Relaxed structures: P-3m1 NiTe2(0001) on Cmcm CaAg(001)

5 cells of NiTe2(0001) on 3 of CaAg(001), with [11-20] along [100]; the film is strained by +3.4% and +1.5% in the plane and −3.3% along its normal. The learned potential PET-MAD placed the film on the substrate, for up to three pairs of terminations. DFT then relaxed up to 6 Å on each side of the interface, with the rest of the substrate held and the rest of the film rigid, and the same atoms of each slab alone.

The interface (15 Ag, 15 Ca, 15 Ni and 30 Te atoms), relaxed in r2SCAN+rVV10:
75
Lattice="3.9794 0 0 -1.9897 16.9141 0 0 0 38.4" pbc="T T F"
Ag 1.991 0.926 7.002
Ca 1.989 4.098 6.977
Ag 0.002 6.564 7.002
Ca -0.001 9.736 6.977
Ag 1.991 12.202 7.002
Ca 1.989 15.374 6.977
Ca 0.001 1.609 9.24
Ag -0.001 4.778 9.226
Ca 1.99 7.247 9.24
Ag 1.988 10.416 9.226
Ca 0.001 12.885 9.24
Ag -0.001 16.054 9.226
Ag 1.99 0.824 11.543
Ca 1.99 4.038 11.543
Ag 0 6.462 11.543
Ca 0 9.676 11.543
Ag 1.99 12.1 11.543
Ca 1.99 15.314 11.543
Ca -0.135 1.606 13.788
Ca 0.014 12.964 13.775
Ag 0.166 4.826 13.879
Ag 2.028 10.522 13.912
Ag -0.187 16.164 13.91
Ca 2.153 7.282 14.033
Ag 2.046 12.41 16.019
Ag 1.6 0.975 16.163
Ag 0.26 6.355 16.205
Ca 2.625 3.873 16.345
Ca 1.596 15.456 16.287
Ca 0.095 10.019 16.469
Te 2.212 7.928 17.491
Te 3.429 1.44 18.359
Te -0.482 14.977 18.648
Te 1.036 4.836 18.687
Te 1.532 11.637 18.706
Ni 1.371 7.044 19.837
Ni 1.424 0.346 19.863
Ni 3.178 3.687 19.895
Ni -0.502 10.609 19.952
Ni 1.473 13.891 19.969
Te 1.449 9.303 20.945
Te 1.283 2.553 21.147
Te -0.632 6.11 21.14
Te 1.415 16.195 21.22
Te -0.521 12.829 21.343
Te 3.354 1.541 23.712
Te 1.364 4.924 23.712
Te -0.626 8.307 23.712
Te 1.364 11.69 23.712
Te -0.626 15.072 23.712
Ni 1.363 0.42 24.974
Ni 3.353 3.803 24.974
Ni 1.363 7.185 24.974
Ni -0.627 10.568 24.974
Ni 1.363 13.951 24.974
Te 1.365 2.679 26.233
Te -0.625 6.062 26.233
Te 1.365 9.445 26.233
Te -0.625 12.828 26.233
Te 1.365 16.211 26.233
Te 3.346 1.581 28.888
Te 1.357 4.964 28.888
Te -0.633 8.347 28.888
Te 1.357 11.73 28.888
Te -0.633 15.113 28.888
Ni 1.359 0.465 30.125
Ni 3.348 3.848 30.125
Ni 1.359 7.231 30.125
Ni -0.631 10.614 30.125
Ni 1.358 13.996 30.125
Te 1.359 2.734 31.399
Te -0.631 6.117 31.399
Te 1.359 9.5 31.399
Te -0.631 12.883 31.399
Te 1.359 16.265 31.399

The strained slab of P-3m1 NiTe2(0001) alone (15 Ni and 30 Te atoms), relaxed in r2SCAN+rVV10:
45
Lattice="3.9794 0 0 -1.9897 16.9141 0 0 0 25.92" pbc="T T F"
Te 3.373 1.461 6.548
Te 1.383 4.844 6.547
Te -0.607 8.226 6.547
Te 1.383 11.609 6.547
Te -0.607 14.992 6.548
Ni 1.381 0.338 7.826
Ni 3.371 3.721 7.825
Ni 1.381 7.104 7.825
Ni -0.608 10.486 7.825
Ni 1.381 13.869 7.825
Te 1.381 2.596 9.089
Te -0.609 5.979 9.088
Te 1.381 9.361 9.089
Te -0.609 12.744 9.089
Te 1.381 16.126 9.089
Te 3.373 1.517 11.704
Te 1.384 4.9 11.704
Te -0.606 8.283 11.704
Te 1.384 11.666 11.704
Te -0.606 15.049 11.704
Ni 1.383 0.396 12.966
Ni 3.373 3.779 12.966
Ni 1.383 7.162 12.966
Ni -0.607 10.545 12.966
Ni 1.383 13.928 12.966
Te 1.385 2.656 14.225
Te -0.605 6.039 14.225
Te 1.385 9.421 14.225
Te -0.605 12.804 14.225
Te 1.385 16.187 14.225
Te 3.366 1.558 16.88
Te 1.376 4.941 16.88
Te -0.613 8.323 16.88
Te 1.376 11.706 16.88
Te -0.613 15.089 16.88
Ni 1.378 0.441 18.117
Ni 3.368 3.824 18.117
Ni 1.378 7.207 18.117
Ni -0.611 10.59 18.117
Ni 1.378 13.973 18.117
Te 1.378 2.711 19.391
Te -0.611 6.093 19.391
Te 1.378 9.476 19.391
Te -0.611 12.859 19.391
Te 1.378 16.242 19.391
